Relaxed structures from a DFT study of the reaction Ru(dmbd)(CO)3 → Ru(dmbd)(CO)2* + CO* (dissociative adsorption; dmbd = 2,3-dimethylbutadiene) on bare Co(0001)

They can include metastable forms and reference structures, such as a clean host or a free molecule. Learned potentials proposed many of the starting structures, and made any amorphous part.

A slab (C9Co64H10O3Ru, net moment 114.1 μB), relaxed in r2SCAN+rVV10 with the first 32 atoms held:
87
Lattice="9.8533 0 0 -4.9267 8.5332 0 0 0 27.5" pbc="T T F"
Co 0 1.422 6
Co 2.463 1.422 6
Co 4.927 1.422 6
Co 7.39 1.422 6
Co -1.232 3.555 6
Co 1.232 3.555 6
Co 3.695 3.555 6
Co 6.158 3.555 6
Co -2.463 5.689 6
Co 0 5.689 6
Co 2.463 5.689 6
Co 4.927 5.689 6
Co -3.695 7.822 6
Co -1.232 7.822 6
Co 1.232 7.822 6
Co 3.695 7.822 6
Co 1.232 0.711 8.001
Co 3.695 0.711 8.001
Co 6.158 0.711 8.001
Co 8.622 0.711 8.001
Co 0 2.844 8.001
Co 2.463 2.844 8.001
Co 4.927 2.844 8.001
Co 7.39 2.844 8.001
Co -1.232 4.978 8.001
Co 1.232 4.978 8.001
Co 3.695 4.978 8.001
Co 6.158 4.978 8.001
Co -2.463 7.111 8.001
Co 0 7.111 8.001
Co 2.463 7.111 8.001
Co 4.927 7.111 8.001
Co -0.016 1.417 10.026
Co 2.471 1.418 10.047
Co 7.368 1.428 10.044
Co -1.246 3.548 10.045
Co 1.223 3.554 10.033
Co 3.689 3.56 10.028
Co 2.469 5.68 10.047
Co 4.913 1.43 10.05
Co 6.169 3.593 10.094
Co -2.469 5.701 10.099
Co -0.001 5.691 10.05
Co 4.957 5.688 10.114
Co -3.705 7.817 10.065
Co -1.229 7.824 10.108
Co 1.206 7.802 10.067
Co 3.693 7.802 10.054
Co 6.141 0.679 11.941
Co 8.605 0.696 11.931
Co 1.218 0.769 11.931
Co 0.039 2.833 11.945
Co 4.935 2.889 11.944
Co 3.694 0.782 12.028
Co 7.382 2.787 12.021
Co 2.467 2.878 11.952
Co -1.172 4.927 11.975
Co 1.244 4.983 11.962
Co 3.72 4.966 11.971
Co 2.421 7.088 11.966
Co 4.878 7.128 12.05
Co -2.515 7.194 12.054
Co -0.048 7.062 12.164
Co 6.222 5.007 12.323
C -2.09 4.121 13.55
C -3.66 6.733 13.645
C -0.977 7.885 13.575
O 3.872 0.429 14.149
O 7.716 3.035 14.119
Ru -1.841 6.031 14.21
O 5.19 7.157 14.196
H 0.761 5.12 15.144
C -0.255 5.173 15.522
H 1.156 7.425 15.615
H -0.67 4.227 15.843
C -2.884 5.445 16.015
H 5.895 5.593 16.032
C -0.667 6.408 16.088
H -2.564 4.441 16.268
C -2.071 6.579 16.328
C 0.34 7.485 16.338
H -0.076 8.488 16.309
H 2.752 0.205 16.395
H -3.723 7.906 16.565
C -2.664 7.863 16.818
H 0.769 7.318 17.331
H -2.578 7.918 17.908

A slab (C9Co64H10O3Ru, net moment 114 μB), relaxed in r2SCAN+rVV10 with the first 32 atoms held:
87
Lattice="9.8533 0 0 -4.9267 8.5332 0 0 0 27.5" pbc="T T F"
Co 0 1.422 6
Co 2.463 1.422 6
Co 4.927 1.422 6
Co 7.39 1.422 6
Co -1.232 3.555 6
Co 1.232 3.555 6
Co 3.695 3.555 6
Co 6.158 3.555 6
Co -2.463 5.689 6
Co 0 5.689 6
Co 2.463 5.689 6
Co 4.927 5.689 6
Co -3.695 7.822 6
Co -1.232 7.822 6
Co 1.232 7.822 6
Co 3.695 7.822 6
Co 1.232 0.711 8.001
Co 3.695 0.711 8.001
Co 6.158 0.711 8.001
Co 8.622 0.711 8.001
Co 0 2.844 8.001
Co 2.463 2.844 8.001
Co 4.927 2.844 8.001
Co 7.39 2.844 8.001
Co -1.232 4.978 8.001
Co 1.232 4.978 8.001
Co 3.695 4.978 8.001
Co 6.158 4.978 8.001
Co -2.463 7.111 8.001
Co 0 7.111 8.001
Co 2.463 7.111 8.001
Co 4.927 7.111 8.001
Co -0.017 1.419 10.027
Co 2.472 1.413 10.047
Co 7.368 1.428 10.041
Co 1.221 3.552 10.035
Co 3.686 3.562 10.031
Co -0.002 5.69 10.046
Co 2.467 5.684 10.042
Co 4.91 1.427 10.052
Co -1.246 3.555 10.051
Co 6.164 3.588 10.082
Co -2.473 5.696 10.114
Co 4.954 5.685 10.118
Co -3.71 7.816 10.055
Co -1.233 7.821 10.114
Co 1.203 7.804 10.063
Co 3.692 7.805 10.053
Co 6.145 0.682 11.939
Co 8.607 0.696 11.932
Co 1.217 0.76 11.926
Co 4.943 2.887 11.943
Co 3.701 0.779 12.036
Co 0.043 2.831 11.953
Co 7.376 2.797 12.01
Co 2.469 2.867 11.952
Co -1.154 4.934 11.996
Co 1.254 4.979 11.956
Co 3.713 4.953 11.973
Co 2.413 7.093 11.962
Co 4.882 7.132 12.041
Co -2.516 7.197 12.053
Co -0.06 7.055 12.169
Co 6.218 5.009 12.311
C -1.928 4.114 13.55
C -1.123 7.866 13.584
C 6.018 6.416 13.658
O 3.917 0.421 14.135
O 7.788 3.013 14.074
Ru -1.905 6.052 14.241
O 5.038 6.931 14.177
H 0.718 5.369 15.302
C -0.163 5.914 15.628
H 0.02 6.945 15.901
H -0.209 3.271 16
C -2.485 7.196 16
H -3.446 7.695 15.95
C -1.215 5.154 16.202
C -2.48 5.813 16.348
H -1.659 7.837 16.28
H 6.065 4.09 16.375
H 7.959 3.115 16.507
H 5.252 5.656 16.503
C -1.002 3.728 16.592
C 6.137 5.093 16.796
H -0.68 3.721 17.639
H 6.132 5.002 17.887

A slab (C9Co64H10O3Ru, net moment 113.7 μB), relaxed in r2SCAN+rVV10 with the first 32 atoms held:
87
Lattice="9.8533 0 0 -4.9267 8.5332 0 0 0 27.5" pbc="T T F"
Co 0 1.422 6
Co 2.463 1.422 6
Co 4.927 1.422 6
Co 7.39 1.422 6
Co -1.232 3.555 6
Co 1.232 3.555 6
Co 3.695 3.555 6
Co 6.158 3.555 6
Co -2.463 5.689 6
Co 0 5.689 6
Co 2.463 5.689 6
Co 4.927 5.689 6
Co -3.695 7.822 6
Co -1.232 7.822 6
Co 1.232 7.822 6
Co 3.695 7.822 6
Co 1.232 0.711 8.001
Co 3.695 0.711 8.001
Co 6.158 0.711 8.001
Co 8.622 0.711 8.001
Co 0 2.844 8.001
Co 2.463 2.844 8.001
Co 4.927 2.844 8.001
Co 7.39 2.844 8.001
Co -1.232 4.978 8.001
Co 1.232 4.978 8.001
Co 3.695 4.978 8.001
Co 6.158 4.978 8.001
Co -2.463 7.111 8.001
Co 0 7.111 8.001
Co 2.463 7.111 8.001
Co 4.927 7.111 8.001
Co 1.242 3.55 10.038
Co 6.144 3.546 10.044
Co -1.223 3.568 10.047
Co 2.457 5.71 10.046
Co 4.925 5.698 10.034
Co -3.688 7.818 10.045
Co -0.01 1.411 10.053
Co 2.482 1.415 10.072
Co 4.92 1.424 10.117
Co 7.394 1.416 10.067
Co 3.703 3.555 10.064
Co -2.451 5.684 10.073
Co -0.007 5.685 10.055
Co -1.233 7.841 10.069
Co 1.239 7.846 10.061
Co 3.677 7.826 10.101
Co 7.399 2.878 11.93
Co 3.658 5.013 11.947
Co 6.125 4.98 11.936
Co 1.261 0.703 11.957
Co 8.659 0.731 12.047
Co 0.005 2.845 11.956
Co 2.447 2.838 11.962
Co 4.914 2.899 12.046
Co 1.245 4.958 11.964
Co -2.486 7.11 12.002
Co -0.008 7.069 11.961
Co 4.919 7.094 11.961
Co 6.19 0.743 12.068
Co -1.234 4.964 12.061
Co 2.402 7.106 12.129
Co 3.723 0.718 12.17
C 2.454 8.41 13.53
C -0.817 6.74 13.556
C 4.709 1.478 13.68
O -1.702 6.005 13.992
O 8.379 0.335 14.096
O 4.676 2.59 14.178
Ru 0.439 8.208 14.284
H -1.966 7.617 15.731
H 7.198 1.294 15.767
C -1.024 8.116 15.924
C 6.252 0.803 15.958
H 0.731 5.232 16.085
H 2.668 6.236 16.067
H -1.016 5.456 16.249
H 3.493 7.789 16.25
H 3.808 0.589 16.314
C 0.09 7.292 16.274
C 1.359 7.948 16.28
H 5.479 1.448 16.352
C -0.045 5.829 16.566
C 2.63 7.206 16.562
H 0.043 5.674 17.646
H 2.707 7.032 17.64

A slab (C9Co64H10O3Ru, net moment 114.5 μB), relaxed in r2SCAN+rVV10 with the first 32 atoms held:
87
Lattice="9.8533 0 0 -4.9267 8.5332 0 0 0 27.5" pbc="T T F"
Co 0 1.422 6
Co 2.463 1.422 6
Co 4.927 1.422 6
Co 7.39 1.422 6
Co -1.232 3.556 6
Co 1.232 3.556 6
Co 3.695 3.556 6
Co 6.158 3.556 6
Co -2.463 5.689 6
Co 0 5.689 6
Co 2.463 5.689 6
Co 4.927 5.689 6
Co -3.695 7.822 6
Co -1.232 7.822 6
Co 1.232 7.822 6
Co 3.695 7.822 6
Co 1.232 0.711 8.001
Co 3.695 0.711 8.001
Co 6.158 0.711 8.001
Co 8.622 0.711 8.001
Co 0 2.844 8.001
Co 2.463 2.844 8.001
Co 4.927 2.844 8.001
Co 7.39 2.844 8.001
Co -1.232 4.978 8.001
Co 1.232 4.978 8.001
Co 3.695 4.978 8.001
Co 6.158 4.978 8.001
Co -2.463 7.111 8.001
Co 0 7.111 8.001
Co 2.463 7.111 8.001
Co 4.927 7.111 8.001
Co -0.004 1.423 10.058
Co 2.459 1.425 10.062
Co 4.921 1.424 10.061
Co 7.385 1.427 10.067
Co -1.239 3.557 10.065
Co 1.228 3.56 10.062
Co 3.69 3.559 10.061
Co 6.155 3.556 10.061
Co -2.467 5.696 10.063
Co -0.003 5.691 10.063
Co 2.458 5.692 10.067
Co 4.92 5.693 10.058
Co -3.697 7.824 10.068
Co -1.238 7.824 10.067
Co 1.227 7.825 10.061
Co 3.69 7.824 10.061
Co 1.226 0.715 11.986
Co 3.694 0.716 11.988
Co 6.153 0.709 11.987
Co 8.62 0.709 11.983
Co 0.003 2.845 11.976
Co 2.461 2.845 11.988
Co 4.916 2.847 11.982
Co 7.384 2.845 11.999
Co -1.229 4.981 11.98
Co 1.231 4.98 11.995
Co 3.692 4.981 11.987
Co 6.148 4.984 11.97
Co -2.468 7.112 12.003
Co 0 7.116 11.986
Co 2.46 7.114 11.99
Co 4.92 7.114 11.987
H 7.285 3.457 14.111
H 8.295 2.214 14.996
H 5.264 4.281 14.994
C 7.648 3.081 15.072
O -2.489 7.017 15.087
O 1.511 4.471 15.363
C -2.044 6.082 15.584
H 4.678 2.822 15.772
C 0.438 4.526 15.762
C 5.322 3.696 15.916
C 6.728 3.242 16.165
Ru -1.342 4.539 16.469
H 4.908 4.289 16.729
H -0.826 1.863 16.82
C -1.208 2.601 17.514
C 7.262 2.992 17.462
C -0.994 5.533 18.061
H -0.76 2.555 18.5
H 5.734 3.978 18.645
C 6.461 3.171 18.717
H 5.916 2.247 18.935
O -0.794 6.095 19.04
H 7.118 3.369 19.563

A slab (C9Co64H10O3Ru, net moment 113.7 μB), relaxed in r2SCAN+rVV10 with the first 32 atoms held:
87
Lattice="9.8533 0 0 -4.9267 8.5332 0 0 0 27.5" pbc="T T F"
Co 0 1.422 6
Co 2.463 1.422 6
Co 4.927 1.422 6
Co 7.39 1.422 6
Co -1.232 3.555 6
Co 1.232 3.555 6
Co 3.695 3.555 6
Co 6.158 3.555 6
Co -2.463 5.689 6
Co 0 5.689 6
Co 2.463 5.689 6
Co 4.927 5.689 6
Co -3.695 7.822 6
Co -1.232 7.822 6
Co 1.232 7.822 6
Co 3.695 7.822 6
Co 1.232 0.711 8.001
Co 3.695 0.711 8.001
Co 6.158 0.711 8.001
Co 8.622 0.711 8.001
Co 0 2.844 8.001
Co 2.463 2.844 8.001
Co 4.927 2.844 8.001
Co 7.39 2.844 8.001
Co -1.232 4.978 8.001
Co 1.232 4.978 8.001
Co 3.695 4.978 8.001
Co 6.158 4.978 8.001
Co -2.463 7.111 8.001
Co 0 7.111 8.001
Co 2.463 7.111 8.001
Co 4.927 7.111 8.001
Co 4.923 1.418 10.039
Co 3.687 3.545 10.047
Co -3.72 7.837 10.025
Co -1.216 7.809 10.035
Co 3.678 7.81 10.04
Co -0.004 1.417 10.059
Co 2.45 1.414 10.066
Co 7.375 1.427 10.054
Co -1.249 3.541 10.056
Co 1.227 3.567 10.078
Co 6.164 3.568 10.096
Co -2.471 5.689 10.071
Co 0.003 5.69 10.09
Co 2.454 5.678 10.061
Co 4.937 5.681 10.067
Co 1.213 7.805 10.075
Co 8.609 0.689 11.95
Co -2.517 7.214 11.934
Co 3.706 0.71 11.962
Co 6.133 0.685 11.957
Co 0.016 2.819 12.011
Co 2.478 2.842 12.048
Co 4.901 2.845 11.959
Co 7.383 2.795 12.041
Co -1.21 4.918 11.992
Co 3.734 4.977 11.959
Co 2.469 7.118 11.963
Co 4.939 7.119 11.974
Co 1.224 0.737 12.075
Co 1.283 4.988 12.056
Co 6.179 4.996 12.14
Co -0.063 7.093 12.113
C 1.232 2.171 13.411
C -2.457 4.277 13.601
C 0.04 5.9 13.702
Ru -1.88 6.121 14.047
O 7.332 3.17 14.128
O 1.037 5.403 14.186
O 1.185 2.27 14.592
H 2.696 0.444 14.929
H -4.556 8.524 15.044
H 4.744 6.841 15.114
C -1.981 8.009 15.341
C 5.381 7.587 15.59
H 5.239 4.828 15.717
C -3.042 7.151 15.691
H -1.015 7.948 15.824
C -1.33 5.461 16.077
C -2.708 5.804 16.069
H -1.073 4.412 16.172
H 6.482 3.801 16.44
C 6.077 4.81 16.415
H -0.574 6.148 16.434
H 4.991 7.755 16.6
H 5.683 5.044 17.41

A slab (C9Co64H10O3Ru, net moment 113.8 μB), relaxed in r2SCAN+rVV10 with the first 32 atoms held:
87
Lattice="9.8533 0 0 -4.9267 8.5332 0 0 0 27.5" pbc="T T F"
Co 0 1.422 6
Co 2.463 1.422 6
Co 4.927 1.422 6
Co 7.39 1.422 6
Co -1.232 3.555 6
Co 1.232 3.555 6
Co 3.695 3.555 6
Co 6.158 3.555 6
Co -2.463 5.689 6
Co 0 5.689 6
Co 2.463 5.689 6
Co 4.927 5.689 6
Co -3.695 7.822 6
Co -1.232 7.822 6
Co 1.232 7.822 6
Co 3.695 7.822 6
Co 1.232 0.711 8.001
Co 3.695 0.711 8.001
Co 6.158 0.711 8.001
Co 8.622 0.711 8.001
Co 0 2.844 8.001
Co 2.463 2.844 8.001
Co 4.927 2.844 8.001
Co 7.39 2.844 8.001
Co -1.232 4.978 8.001
Co 1.232 4.978 8.001
Co 3.695 4.978 8.001
Co 6.158 4.978 8.001
Co -2.463 7.111 8.001
Co 0 7.111 8.001
Co 2.463 7.111 8.001
Co 4.927 7.111 8.001
Co 2.454 1.415 10.044
Co 3.692 3.553 10.03
Co 6.157 3.562 10.047
Co 4.931 5.686 10.046
Co 0.002 1.428 10.059
Co 4.934 1.414 10.063
Co 7.385 1.419 10.057
Co -1.221 3.568 10.074
Co 1.22 3.558 10.064
Co -2.46 5.692 10.077
Co 0 5.69 10.086
Co 2.453 5.688 10.067
Co -3.699 7.805 10.092
Co -1.255 7.812 10.053
Co 1.233 7.837 10.058
Co 3.693 7.812 10.057
Co 3.672 0.728 11.942
Co 8.627 0.685 11.937
Co 2.479 2.843 11.944
Co 7.366 2.862 11.947
Co 1.247 0.704 12.025
Co 6.176 0.764 12.044
Co 0.009 2.798 12.03
Co 4.91 2.871 11.953
Co 1.25 4.964 12.035
Co 3.7 4.979 11.96
Co 6.164 4.987 11.973
Co 2.46 7.069 12.005
Co -0.013 7.186 11.989
Co -1.24 4.983 12.084
Co 4.905 7.092 12.061
Co -2.438 7.096 12.153
C -3.779 7.691 13.446
C -0.489 4.147 13.637
C 0.703 7.859 13.65
O 6.04 0.371 14.12
O -0.432 3.032 14.126
Ru -0.056 6.051 14.168
O -3.815 7.837 14.622
H 2.319 4.911 15.29
C 1.287 5.072 15.582
H -2.387 5.925 15.72
C -1.348 5.636 15.837
H 2.905 7.18 15.779
H 0.768 4.175 15.896
C 0.963 6.347 16.121
H 4.644 0.293 16.245
H -1.194 4.609 16.151
C -0.433 6.665 16.225
H -1.932 8.183 16.229
C 2.054 7.316 16.449
H 1.744 8.357 16.406
C -0.924 8.026 16.611
H 2.401 7.105 17.465
H -0.963 8.102 17.703

A slab (C9Co64H10O3Ru, net moment 113.6 μB), relaxed in r2SCAN+rVV10 with the first 32 atoms held:
87
Lattice="9.8533 0 0 -4.9267 8.5332 0 0 0 27.5" pbc="T T F"
Co 0 1.422 6
Co 2.463 1.422 6
Co 4.927 1.422 6
Co 7.39 1.422 6
Co -1.232 3.556 6
Co 1.232 3.556 6
Co 3.695 3.556 6
Co 6.158 3.556 6
Co -2.463 5.689 6
Co 0 5.689 6
Co 2.463 5.689 6
Co 4.927 5.689 6
Co -3.695 7.822 6
Co -1.232 7.822 6
Co 1.232 7.822 6
Co 3.695 7.822 6
Co 1.232 0.711 8.001
Co 3.695 0.711 8.001
Co 6.158 0.711 8.001
Co 8.622 0.711 8.001
Co 0 2.844 8.001
Co 2.463 2.844 8.001
Co 4.927 2.844 8.001
Co 7.39 2.844 8.001
Co -1.232 4.978 8.001
Co 1.232 4.978 8.001
Co 3.695 4.978 8.001
Co 6.158 4.978 8.001
Co -2.463 7.111 8.001
Co 0 7.111 8.001
Co 2.463 7.111 8.001
Co 4.927 7.111 8.001
Co -1.229 3.552 10.037
Co 6.158 3.566 10.046
Co -1.234 7.816 10.049
Co 0.012 1.425 10.069
Co 2.449 1.423 10.067
Co 4.941 1.414 10.071
Co 7.382 1.415 10.072
Co 3.691 3.549 10.05
Co 1.229 3.577 10.078
Co -2.465 5.7 10.052
Co 0.004 5.695 10.07
Co 2.453 5.687 10.055
Co 4.925 5.695 10.054
Co -3.691 7.837 10.076
Co 1.232 7.84 10.078
Co 3.695 7.821 10.051
Co 3.676 0.713 11.951
Co 8.617 0.706 11.971
Co 2.472 2.842 11.983
Co -0.036 2.857 11.977
Co 4.928 2.855 11.955
Co 7.384 2.851 11.952
Co -1.235 4.963 11.988
Co 3.708 4.976 11.962
Co 6.169 4.981 11.977
Co -2.454 7.088 11.987
Co 2.476 7.087 11.957
Co 4.93 7.109 11.976
Co -0.007 7.152 12.018
Co 1.224 0.71 12.12
Co 6.161 0.737 12.102
Co 1.256 4.953 12.085
C 0.931 0.908 13.818
C 0.495 7.709 13.784
C 1.543 4.694 13.974
Ru -0.079 5.838 14.147
O 5.838 0.201 14.261
O 2.304 4.095 14.654
H 6.394 4.683 14.749
H -1.505 3.366 14.833
O 0.734 1.039 14.951
H -3.41 6.433 15.022
C -0.936 4.144 15.332
C -3.106 5.466 15.424
C -1.627 5.348 15.638
H -2.27 8.044 15.777
H -0.119 3.78 15.942
C -0.837 6.45 16.113
C 0.565 6.216 16.208
H 4.247 0.039 16.339
H 6.235 5.328 16.383
H 1.198 7.081 16.376
C -1.432 7.789 16.423
H 0.962 5.283 16.584
H -1.798 7.791 17.455
